Relaxed structures: amorphous SiO2/HfO2 with an oxide layer of 75% Gd and 25% Ti

Each slab has the added oxide between SiO2 below and HfO2 above. Learned potentials melted, quenched and relaxed it. DFT then relaxed only its middle, for up to 12 steps.

A slab (Gd6Hf24O109Si24Ti2), relaxed in r2SCAN:
165
Lattice="10.5 0 0 0 10.5 0 0 0 29" pbc="T T F"
O 4.05 3.231 5.175
O 6.595 4.036 5.247
O 1.349 4.02 5.427
O 7.47 6.649 5.438
O 6.12 1.372 5.584
O 5.039 7.69 5.593
O 3.249 5.728 5.657
Si 5.555 2.891 5.759
O 9.084 4.483 5.846
O 6.96 9.418 5.794
Si 2.902 4.169 5.907
Si 7.578 5.099 6.011
Si 6.583 7.89 6.074
O 8.576 0.774 6.266
Si 0.034 3.964 6.411
Si 3.808 7.034 6.421
Si 7.029 0.372 6.52
O 2.605 8.134 6.531
O 0.008 2.388 6.799
O 0.534 10.145 6.763
Si 9.966 0.881 7.076
O 5.448 2.96 7.366
Si 1.488 8.949 7.417
O 2.979 3.756 7.498
O 6.995 5.216 7.547
O 0.316 5.029 7.603
O 6.71 7.757 7.698
O 4.504 6.445 7.795
O 0.514 7.755 7.973
O 6.599 0.377 8.145
Si 4.164 3.02 8.322
Si 6.077 6.374 8.265
O 2.411 9.719 8.503
O 9.461 0.794 8.605
Si 0.559 6.25 8.614
O 3.743 1.508 8.731
O 1.255 1.628 9.184
Si 2.524 0.647 9.276
O 1.881 5.952 9.492
O 4.838 3.788 9.598
O 9.733 5.927 9.638
Si 10.238 1.717 9.728
Si 6.756 0.396 9.765
O 5.888 6.479 9.847
O 9.727 3.252 9.853
O 6.633 1.96 10.128
Si 9.117 4.647 10.45
O 7.483 4.435 10.501
O 3.641 8.199 10.473
O 5.648 9.976 10.529
O 8.119 10.329 10.468
Si 6.102 3.409 10.59
O 2.752 0.312 10.843
Si 4.7 6.996 10.841
Si 2.285 5.271 10.947
O 2.115 3.688 11.097
O 10.241 1.069 11.225
O 3.804 5.752 11.281
Si 3.025 9.322 11.496
Si 8.893 0.236 11.834
O 1.311 5.976 12.043
O 5.644 7.64 12.001
Si 5.657 9.302 12.047
O 5.679 3.547 12.11
O 9.414 4.915 12.085
O 1.611 8.892 12.074
O 8.144 1.457 12.606
O 4.156 9.653 12.624
Gd 1.777 2.286 12.739
O 9.495 9.523 12.716
O 6.879 9.739 12.908
Gd 7.095 4.917 13.119
Si 0.235 5.362 13.079
Ti 0.743 9.306 13.638
O 0.769 4.003 13.799
O 0.91 0.534 14.077
Si 7.544 1.659 14.111
O 10.346 6.531 14.122
O 7.55 3.242 14.358
O 2.948 2.707 14.5
O 7.365 6.678 14.491
Gd 8.003 8.738 14.457
O 6.092 1.137 14.717
O 5.435 4.972 14.655
O 1.977 8.491 14.812
O 8.469 0.718 15.07
Gd 5.029 2.982 15.328
O 10.074 9.011 15.302
Ti 5.974 6.358 15.703
O 4.498 7.277 15.707
Hf 1.77 3.561 15.914
Hf 0.677 7.331 15.868
Hf 10.354 0.522 16.046
O 6.708 9.107 16.15
O 0.299 2.38 16.168
O 1.359 5.449 16.279
Gd 3.545 8.969 16.496
Hf 6.771 0.441 16.756
O 6.541 2.561 17.026
O 3.546 3.464 17.01
O 1.458 10.43 17.157
O 4.595 0.347 17.343
O 8.85 0.294 17.412
O 6.455 5.674 17.376
O 2.089 7.603 17.413
O 10.061 7.044 17.55
O 9.089 4.048 17.959
Hf 7.137 3.931 18.258
Hf 1.456 5.933 18.342
O 1.433 3.852 18.399
O 4.993 8.477 18.643
O 6.669 0.328 18.837
Hf 3.501 3.562 19.003
Hf 1.366 0.011 19.125
O 5.372 4.169 19.199
Hf 4.762 10.306 19.244
O 0.065 1.526 19.337
Hf 9.238 7.294 19.342
O 10.373 9.25 19.345
Hf 8.699 0.272 19.358
Hf 10.122 3.502 19.434
Gd 5.459 6.553 19.468
O 3.07 5.557 19.577
O 2.983 1.752 19.705
O 0.075 5.693 19.734
O 7.759 5.824 19.745
O 8.153 2.293 19.784
O 7.962 8.848 19.839
O 2.86 9.39 19.788
O 4.118 0.279 21.428
O 9.366 0.28 21.421
O 4.115 3.776 21.429
O 9.364 3.777 21.423
O 4.113 7.274 21.422
O 9.362 7.275 21.417
O 1.588 0.279 21.622
O 6.835 0.275 21.619
O 1.585 3.777 21.622
O 6.834 3.774 21.621
O 1.581 7.277 21.611
O 6.833 7.276 21.611
Hf 2.702 2.029 21.913
Hf 7.95 2.026 21.906
Hf 2.699 5.528 21.906
Hf 7.949 5.526 21.9
Hf 2.699 9.026 21.904
Hf 7.949 9.025 21.898
Hf 0.112 0.275 23.009
Hf 5.363 0.273 23.013
Hf 0.11 3.776 23.011
Hf 5.362 3.775 23.014
Hf 0.11 7.276 23.003
Hf 5.362 7.274 23.006
O 1.255 2.027 23.436
O 4.064 2.029 23.392
O 6.507 2.023 23.432
O 9.313 2.028 23.383
O 1.254 5.529 23.43
O 4.063 5.529 23.384
O 6.507 5.527 23.428
O 9.312 5.531 23.379
O 1.256 9.023 23.428
O 4.065 9.024 23.378
O 6.508 9.022 23.428
O 9.314 9.027 23.374

A slab (Gd6Hf24O109Si24Ti2), relaxed in r2SCAN:
165
Lattice="10.5 0 0 0 10.5 0 0 0 29" pbc="T T F"
O 5.556 5.339 5.257
O 2.915 6.08 5.284
O 3.831 10.454 5.297
O 4.749 7.971 5.378
O 6.627 9.704 5.401
O 1.243 9.675 5.531
O 7.293 3.114 5.809
Si 4.431 6.442 5.763
O 9.223 9.119 5.799
Si 5.069 9.499 5.836
O 1.045 4.351 5.918
O 0.517 7.113 5.916
Si 2.395 0.167 6.095
O 1.891 1.73 6.15
O 9.864 2.401 6.221
Si 1.555 5.878 6.174
Si 6.113 4.17 6.256
Si 0.204 8.68 6.308
Si 7.862 9.688 6.477
Si 0.844 2.901 6.654
O 4.822 3.277 6.728
Si 8.362 2.306 6.787
O 8.015 0.734 6.966
O 4.457 6.346 7.377
O 5.171 9.845 7.435
O 6.718 4.893 7.594
O 2.683 10.059 7.582
O 7.599 8.615 7.692
O 1.917 5.953 7.755
O 0.293 8.938 7.915
Si 4.509 2.993 8.307
O 8.348 3.036 8.258
O 0.941 3.118 8.268
Si 3.371 5.82 8.44
Si 4.021 10.445 8.417
O 3.85 1.557 8.507
Si 7.117 3.914 8.838
O 3.652 4.265 8.857
O 5.873 2.95 9.187
O 10.059 5.146 9.234
Si 7.843 8.607 9.292
Si 0.108 9.556 9.409
Si 0.483 3.876 9.623
O 8.348 7.147 9.662
O 9.008 9.661 9.659
O 0.689 0.518 9.81
O 3.29 6.657 9.801
O 4.056 9.713 9.851
O 7.619 4.738 10.111
Si 8.893 5.743 10.194
O 6.535 9.012 10.152
O 10.14 2.806 10.518
O 0.829 8.582 10.493
O 1.732 4.273 10.574
Si 5.125 9.08 10.895
Si 0.327 1.465 11.105
Si 3.462 6.673 11.388
O 4.768 7.625 11.549
O 9.588 5.884 11.624
O 1.691 1.877 11.918
O 9.746 0.733 12.069
Ti 2.642 3.572 12.052
Si 1.11 8.581 12.085
O 2.181 7.313 12.234
O 5.021 10.028 12.212
O 3.563 5.342 12.268
O 6.178 4.528 12.478
O 4.167 2.593 12.601
O 7.557 2.18 12.732
O 10.258 8.176 12.893
O 1.714 9.802 12.897
Si 8.452 0.886 13.049
O 7.537 10.013 12.952
Si 9.522 6.666 13.057
Ti 5.95 3 13.241
O 8.014 6.987 13.376
Si 6.018 9.947 13.528
O 1.837 4.03 13.594
Gd 3.146 0.814 13.769
O 0.039 5.863 14.02
Gd 6.215 6.075 14.019
Hf 2.141 6.023 14.142
O 5.653 0.801 14.327
O 5.695 8.647 14.47
O 8.994 0.891 14.576
O 4.063 6.333 14.921
O 5.952 3.833 14.957
Gd 0.124 9.682 14.98
O 1.297 1.02 15.13
O 1.583 7.787 15.075
O 3.188 2.524 15.428
Gd 0.665 3.173 15.415
O 7.747 5.659 15.751
O 8.665 8.772 15.862
O 3.413 10.084 15.921
O 1.864 5.25 16.051
Gd 7.413 0.244 16.195
Gd 4.034 4.313 16.337
Hf 4.549 8.411 16.268
O 9.351 3.366 16.601
Hf 7.406 3.801 16.604
Hf 2.766 1.3 16.899
Hf 8.094 7.219 16.879
Hf 1.424 7.263 16.925
O 6.472 2.044 16.965
O 6.072 7.238 17.21
O 0.699 9.166 17.275
O 5.629 9.756 17.326
O 10.055 6.512 17.433
O 9.129 0.689 17.526
O 1.117 2.3 17.494
O 3.275 7.436 17.477
O 5.832 4.641 17.562
O 3.997 2.477 17.918
Hf 9.782 2.462 18.495
O 8.015 8.975 18.591
O 7.819 3.206 18.677
Hf 9.91 9.703 18.745
O 7.874 6.169 18.805
Hf 5.823 2.633 18.93
Hf 5.935 6.044 19.1
Hf 6.204 9.47 19.227
Hf 9.737 6.033 19.357
O 10.308 4.194 19.596
O 5.516 0.786 19.664
O 10.287 0.871 19.71
O 5.238 7.825 19.714
O 10.358 7.878 19.714
O 5.14 4.352 19.799
O 1.261 2.559 21.363
O 6.511 2.559 21.361
O 1.263 6.059 21.365
O 6.512 6.061 21.363
O 1.265 9.554 21.368
O 6.513 9.557 21.364
O 3.985 2.567 21.557
O 9.234 2.558 21.555
O 3.983 6.07 21.559
O 9.235 6.062 21.559
O 3.985 9.564 21.559
O 9.236 9.559 21.558
Hf 5.1 0.815 21.845
Hf 10.351 0.809 21.846
Hf 5.1 4.318 21.845
Hf 10.35 4.31 21.846
Hf 5.102 7.816 21.847
Hf 10.354 7.811 21.851
Hf 2.514 2.565 22.947
Hf 7.762 2.558 22.946
Hf 7.765 6.06 22.948
Hf 7.766 9.559 22.948
Hf 2.514 6.066 22.951
Hf 2.517 9.563 22.952
O 1.219 0.815 23.321
O 6.467 0.813 23.32
O 1.218 4.316 23.321
O 6.468 4.314 23.319
O 1.223 7.81 23.326
O 6.473 7.811 23.321
O 3.66 0.817 23.37
O 8.91 0.809 23.37
O 3.661 4.317 23.371
O 8.91 4.307 23.369
O 3.666 7.817 23.378
O 8.915 7.811 23.376

A slab (Gd6Hf24O109Si24Ti2), relaxed in r2SCAN:
165
Lattice="10.5 0 0 0 10.5 0 0 0 29" pbc="T T F"
O 7.792 6.409 5.219
O 9.318 0.576 5.333
O 5.131 6.697 5.327
O 4.4 3.028 5.409
O 6.5 4.325 5.372
O 0.735 9.336 5.357
O 9.634 3.344 5.503
O 1.735 3.892 5.594
O 2.828 7.731 5.616
O 7.236 1.981 5.658
O 10.344 5.91 5.71
Si 6.416 5.857 5.794
Si 8.843 1.992 5.993
Si 5.953 2.95 5.974
O 9.013 8.357 5.973
Si 0.259 4.372 6.114
Si 9.833 9.723 6.069
Si 9.035 6.769 6.175
Si 2.049 9.017 6.214
Si 3.193 3.701 6.322
O 2.794 10.474 6.322
Si 3.943 6.858 6.43
O 3.531 5.275 6.803
O 3.059 2.506 7.445
O 6.294 5.914 7.423
O 9.304 1.963 7.562
O 5.747 2.725 7.563
Si 2.815 0.906 7.674
O 0.318 4.396 7.741
O 8.743 6.346 7.747
O 4.352 7.884 7.666
O 1.593 8.544 7.697
O 9.842 10.011 7.669
Si 10.226 0.905 8.396
O 1.346 0.961 8.365
Si 7.461 5.685 8.525
O 3.918 0.04 8.559
O 7.516 4.09 8.842
O 1.773 6.285 8.909
Si 4.322 8.987 8.871
Si 6.197 3.1 9.053
Si 0.963 4.907 9.125
Si 1.693 7.888 9.168
O 5.774 9.32 9.531
O 6.26 1.654 9.766
O 5.096 4.042 9.809
O 3.131 8.411 9.842
O 9.759 0.817 9.915
O 1.961 3.812 9.86
O 7.345 6.39 10.009
O 10.244 5.162 10.15
O 0.582 8.3 10.21
Si 5.961 0.198 10.462
Gd 9.344 9.458 10.862
O 3.756 6.11 11.119
Si 4.64 4.818 11.155
O 4.521 0.245 11.259
O 7.28 10.413 11.317
Si 2.061 3.234 11.378
O 2.193 1.619 11.468
Si 7.353 6.066 11.632
Si 10.334 5.219 11.779
O 3.639 3.673 11.984
O 6.026 5.166 11.995
Si 3.168 0.482 12.131
O 8.709 5.287 12.134
O 0.748 3.839 12.155
O 0.629 6.452 12.375
Gd 2.558 7.406 12.362
O 7.229 7.545 12.355
O 6.298 2.486 12.668
O 2.401 9.67 12.666
O 9.734 10.201 12.817
Gd 8.025 1.047 13.17
O 3.803 1.143 13.506
Ti 4.822 2.712 13.513
Si 6.732 8.223 13.799
O 6.91 9.835 13.976
O 5.112 8.082 14.084
O 2.83 6.619 14.434
Gd 0.643 9.89 14.55
O 1.024 1.54 14.798
O 4.307 4.005 14.859
O 7.449 7.319 14.95
Gd 4.621 10.173 15.111
O 5.561 1.941 15.219
O 8.804 1.932 15.177
O 0.13 7.573 15.209
O 0.532 4.475 15.468
Gd 4.787 6.311 15.601
Ti 0.049 2.697 15.693
Hf 1.479 6.167 15.808
O 2.582 9.683 15.872
O 9.265 9.731 15.933
Si 5.104 3.247 16.116
Hf 8.919 7.802 16.279
O 6.154 4.478 16.414
Hf 7.987 0.695 16.617
O 6.23 10.245 16.632
O 3.203 5.601 16.878
O 0.262 2.308 17.44
O 1.572 7.442 17.505
O 4.609 2.762 17.584
O 4.317 7.978 17.55
O 7.297 7.972 17.645
O 7.447 2.331 17.75
O 9.625 6.758 17.832
Hf 2.429 9.266 17.83
O 3.951 10.477 18.317
O 8.496 0.034 18.404
Hf 6.503 4.13 18.417
Hf 5.768 9.207 18.365
O 1.07 10.385 18.664
Hf 3.477 6.345 18.763
O 5.198 5.47 18.931
O 7.991 5.097 19.082
Hf 0.717 1.693 19.277
O 1.829 5.404 19.307
Hf 0.633 6.94 19.312
Hf 4.363 1.626 19.369
Hf 7.86 7.014 19.369
Hf 7.734 1.404 19.541
O 5.995 0.314 19.597
O 2.415 8.021 19.734
O 2.528 2.381 19.79
O 9.46 2.422 19.947
O 6.016 2.817 19.915
O 6.141 8.03 19.922
O 9.476 7.961 20.009
O 0.722 1.495 21.563
O 4.219 1.496 21.563
O 7.72 1.497 21.564
O 0.722 6.747 21.555
O 4.222 6.748 21.555
O 7.723 6.748 21.556
O 4.218 4.022 21.75
O 7.725 9.276 21.749
O 0.722 4.022 21.753
O 7.72 4.024 21.752
O 0.721 9.274 21.752
O 4.226 9.275 21.752
Hf 2.47 2.905 22.045
Hf 5.969 2.908 22.042
Hf 9.47 2.907 22.044
Hf 2.474 8.159 22.035
Hf 5.975 8.159 22.036
Hf 9.472 8.159 22.038
Hf 0.722 0.242 23.146
Hf 4.224 0.242 23.145
Hf 7.723 0.243 23.146
Hf 0.723 5.495 23.14
Hf 4.221 5.495 23.138
Hf 7.722 5.495 23.14
O 2.469 1.535 23.521
O 5.967 1.54 23.518
O 9.473 1.538 23.518
O 2.47 6.788 23.508
O 5.972 6.79 23.51
O 9.474 6.788 23.512
O 2.472 4.345 23.57
O 5.969 4.35 23.564
O 9.47 4.348 23.567
O 2.474 9.593 23.565
O 5.977 9.596 23.567
O 9.47 9.594 23.57

A slab (Gd6Hf24O109Si24Ti2), relaxed in r2SCAN:
165
Lattice="10.5 0 0 0 10.5 0 0 0 29" pbc="T T F"
O 3.676 7.601 5.146
O 3.082 10.198 5.28
O 2.122 2.226 5.443
O 2.661 4.949 5.437
O 5.307 5.463 5.362
O 0.123 4.007 5.638
Si 3.829 6.07 5.743
O 5.762 9.239 5.653
Si 4.127 9.036 5.825
O 0.396 0.261 5.871
O 7.866 4.524 5.895
O 7.292 7.121 5.886
Si 1.979 0.696 6.019
O 8.884 2.026 5.996
Si 1.704 3.715 6
O 8.358 9.813 5.95
Si 6.698 5.622 6.242
Si 9.169 3.607 6.32
Si 7.172 8.71 6.319
Si 9.377 0.523 6.448
O 3.804 6.419 7.326
O 4.008 9.13 7.442
O 2.336 0.606 7.614
O 1.901 3.538 7.602
O 6.119 5.39 7.794
O 9.402 3.874 7.905
O 7.287 8.563 7.953
O 9.405 0.626 8.075
O 8.967 6.445 8.189
Si 3.455 10.267 8.437
Si 4.685 5.792 8.517
Si 9.754 5.168 8.81
O 0.86 5.498 8.863
Si 8.414 7.812 8.864
O 4.608 0.813 8.96
Si 2.105 4.258 8.999
O 3.585 4.862 9.208
O 9.552 8.887 9.205
Si 9.057 10.427 9.448
O 2.726 9.563 9.738
O 2.447 2.879 9.864
O 5.167 6.635 9.876
O 7.638 0.332 10.041
Si 3.787 1.893 10.114
O 9.381 4.723 10.326
O 7.832 7.305 10.255
O 10.038 0.488 10.656
O 5.066 2.717 10.662
O 3.139 1.024 11.307
Si 2.696 9.961 11.345
Si 5.442 6.372 11.475
Gd 8.19 1.809 11.58
O 5.99 4.848 11.662
Si 8.166 7.472 11.817
Si 9.816 4.897 11.925
O 9.142 8.755 12.04
Si 10.122 10.085 12.048
Si 5.405 3.397 12.112
O 1.2 9.758 12.063
O 0.884 5.034 12.232
O 3.801 9.245 12.217
O 6.557 7.424 12.294
O 8.949 6.21 12.408
O 4.195 6.537 12.467
O 9.142 3.575 12.597
O 6.555 2.519 12.827
O 3.995 3.357 12.966
O 9.331 0.535 13.122
Gd 2.52 5.639 13.556
O 1.839 7.703 13.747
Gd 4.834 8.442 13.838
O 2.11 1.675 14.074
Si 3.345 2.726 14.338
Gd 7.975 3.596 14.549
O 6.101 4.644 14.539
O 6.53 9.972 14.811
Ti 0.686 8.334 14.869
O 9.269 8.083 15.04
O 2.792 4.005 15.135
O 9.044 5.389 15.13
O 0.616 10.204 15.142
Si 1.127 1.251 15.298
O 4.348 2.003 15.418
O 4.134 6.894 15.377
Gd 8.731 0.062 15.543
O 4.025 9.789 15.549
O 10.261 2.097 15.573
Si 8.659 6.751 15.813
Ti 5.438 0.337 15.939
O 7.267 1.818 15.853
Hf 5.494 5.577 16.063
O 7.044 7.084 16.058
O 1.074 7.344 16.274
O 1.865 1.463 16.759
Hf 3.538 2.699 17.322
Gd 3.614 8.168 17.252
O 4.348 4.496 17.367
O 6.739 4.503 17.408
O 9.069 6.713 17.467
O 8.987 1.223 17.62
O 8.775 9.192 17.607
O 5.711 9.591 17.557
O 5.407 1.715 17.684
O 9.093 3.753 17.667
Hf 0.162 2.527 17.815
Hf 7.351 2.513 17.811
O 1.803 3.739 17.79
O 1.736 9.312 17.758
O 5.3 6.841 18.059
Hf 7.137 7.874 18.125
Hf 0.424 7.737 18.174
O 2.279 6.789 18.484
O 3.442 1.316 18.98
Hf 5.576 5.065 19.1
Hf 5.335 0.223 19.236
O 0.31 1.113 19.248
Hf 8.911 5.116 19.171
Hf 8.927 10.452 19.21
Hf 1.863 5.045 19.291
Hf 1.988 10.484 19.289
O 7.2 1.121 19.365
O 7.326 6.368 19.427
O 0.074 6.237 19.454
O 3.77 9.303 19.633
O 0.134 3.772 19.689
O 7.169 3.782 19.697
O 3.732 4.171 19.734
O 0.097 9.08 19.714
O 7.179 9.121 19.704
O 1.934 5.04 21.342
O 5.436 5.043 21.344
O 8.925 5.042 21.346
O 1.932 10.289 21.337
O 5.432 10.292 21.332
O 8.923 10.291 21.334
O 1.936 2.512 21.531
O 5.433 2.515 21.536
O 8.931 2.515 21.534
O 1.935 7.762 21.533
O 5.438 7.761 21.536
O 8.934 7.761 21.533
Hf 0.185 3.628 21.823
Hf 3.685 3.628 21.824
Hf 7.182 3.631 21.827
Hf 0.184 8.876 21.819
Hf 3.687 8.875 21.817
Hf 7.184 8.877 21.817
Hf 1.934 1.039 22.92
Hf 5.433 1.037 22.92
Hf 8.93 1.041 22.919
Hf 1.935 6.291 22.925
Hf 5.436 6.29 22.93
Hf 8.934 6.292 22.929
O 0.185 2.184 23.343
O 3.682 2.184 23.35
O 7.182 2.186 23.35
O 0.185 4.994 23.297
O 3.685 4.994 23.299
O 7.182 4.995 23.308
O 0.185 7.437 23.348
O 3.685 7.436 23.348
O 0.177 10.244 23.29
O 3.686 10.241 23.29
O 7.179 10.244 23.291
O 7.187 7.439 23.352

A slab (Gd6Hf24O109Si24Ti2), relaxed in r2SCAN:
165
Lattice="10.5 0 0 0 10.5 0 0 0 29" pbc="T T F"
O 2.317 4.683 5.082
O 10.159 4.002 5.245
O 4.77 3.497 5.276
O 4.715 6.122 5.353
O 7.372 3.883 5.634
Si 3.841 4.795 5.675
O 1.594 2.268 5.856
Si 1.159 3.825 5.871
O 6.919 7.622 5.886
O 6.469 1.469 6.108
O 2.811 0.039 6.228
Si 6.066 3.047 6.159
Si 8.874 3.632 6.196
O 8.157 9.908 6.229
Si 5.41 7.195 6.363
O 4.389 8.449 6.431
O 8.982 2.022 6.489
O 9.612 7.793 6.643
Si 7.846 0.887 6.785
Si 8.081 8.376 6.77
Si 2.26 1.358 7.005
Si 3.17 9.232 7.122
O 3.602 4.779 7.274
O 1.856 8.238 7.288
O 1.033 4.197 7.457
O 8.996 4.578 7.519
O 5.712 3.369 7.731
O 3.384 2.216 7.817
Si 0.318 7.854 7.764
O 5.585 6.609 7.878
O 1.217 0.791 8.107
Si 4.162 3.597 8.216
O 7.567 8.204 8.33
O 7.768 0.681 8.371
Si 10.361 4.846 8.371
O 0.245 6.421 8.537
O 3.718 9.927 8.498
O 10.392 9.069 8.74
Si 6.39 7.392 9.053
Si 0.384 0.067 9.291
O 10.1 3.966 9.693
O 9.91 1.295 9.781
O 4.167 3.8 9.8
O 5.51 8.531 9.774
Si 4.663 9.896 9.812
O 5.578 0.786 9.901
Si 7.255 0.852 9.884
O 7.671 2.453 10.126
O 6.987 6.358 10.118
Si 9.313 2.692 10.326
O 1.092 10.233 10.718
O 7.737 10.344 11.018
O 3.857 9.856 11.198
Gd 5.155 3.046 11.521
Si 7.451 6.189 11.661
O 10.335 8.143 11.711
O 9.071 5.98 11.796
O 9.422 3.04 11.904
O 6.995 4.617 11.987
O 3.771 7.261 12.027
Si 0.669 9.498 12.103
Si 3.589 8.833 12.436
O 1.16 5.908 12.615
Si 10.286 6.736 12.567
O 6.911 7.353 12.603
O 7.12 2.337 12.748
Si 8.161 3.629 12.746
O 2.027 9.046 12.841
O 3.92 4.206 12.905
Ti 3.011 5.846 12.94
Gd 8 9.342 12.947
O 10.179 10.269 13.142
O 4.869 1.468 13.589
O 4.518 9.194 13.701
O 9.841 7.266 14.037
Si 6.431 1.659 14.085
O 8.611 4.283 14.096
O 7.185 0.288 14.374
O 3.459 6.18 14.599
O 2.335 0.416 14.913
Ti 4.056 0.278 15.066
O 6.386 2.913 15.113
O 7.642 8.001 15.14
Gd 5.459 7.594 15.159
Gd 0.205 0.391 15.309
Gd 4.297 3.895 15.259
Si 9.148 7.554 15.494
Gd 7.746 4.353 16.07
O 5.629 5.487 16.063
O 9.962 8.866 16.111
O 4.324 1.808 16.151
O 4.698 9.379 16.211
O 9.692 1.994 16.276
O 9.227 6.235 16.451
O 3.646 4.003 17.609
O 0.907 0.409 17.797
O 8.838 4 17.947
O 3.724 7.364 17.909
O 6.186 7.39 17.895
O 6.092 0.479 18.018
O 6.178 3.784 17.957
O 0.777 3.958 18.048
O 0.941 7.315 18.007
O 3.619 0.343 18.112
Hf 4.748 2.094 18.147
Hf 4.851 5.646 18.138
Hf 10.048 2.205 18.194
Hf 10.319 9.121 18.169
Hf 4.806 9.183 18.248
Hf 10.041 5.738 18.381
O 8.94 0.013 18.517
O 9.004 7.751 18.712
Hf 2.208 3.927 19.437
Hf 2.193 0.42 19.482
Hf 7.342 0.538 19.524
Hf 7.441 3.871 19.517
Hf 2.321 7.346 19.469
Hf 7.307 7.28 19.534
O 8.564 2.204 19.625
O 3.329 2.255 19.595
O 3.376 5.579 19.637
O 8.539 5.603 19.759
O 3.39 9.084 19.756
O 0.843 2.09 19.917
O 6.021 5.626 19.889
O 6.31 9.143 19.906
O 0.852 9.203 19.928
O 6.041 2.176 19.98
O 0.845 5.67 19.991
O 1.995 0.399 21.605
O 7.247 0.392 21.613
O 1.993 3.9 21.609
O 7.244 3.897 21.613
O 1.989 7.408 21.607
O 7.241 7.396 21.611
O 4.721 0.398 21.806
O 9.97 0.399 21.8
O 4.721 3.899 21.806
O 9.968 3.9 21.801
O 4.716 7.399 21.803
O 9.965 7.401 21.801
Hf 0.586 2.15 22.09
Hf 5.836 2.148 22.099
Hf 0.582 5.652 22.092
Hf 5.833 5.651 22.097
Hf 5.834 9.148 22.096
Hf 0.585 9.15 22.089
Hf 3.248 0.397 23.191
Hf 8.503 0.396 23.192
Hf 3.249 3.898 23.193
Hf 8.501 3.897 23.194
Hf 3.246 7.4 23.192
Hf 8.498 7.398 23.193
O 4.397 2.148 23.619
O 9.65 2.147 23.614
O 1.957 2.151 23.562
O 7.21 2.15 23.568
O 4.394 5.649 23.619
O 9.647 5.649 23.616
O 1.953 5.654 23.562
O 7.207 5.651 23.567
O 4.396 9.146 23.619
O 7.207 9.148 23.569
O 9.649 9.149 23.616
O 1.956 9.155 23.563
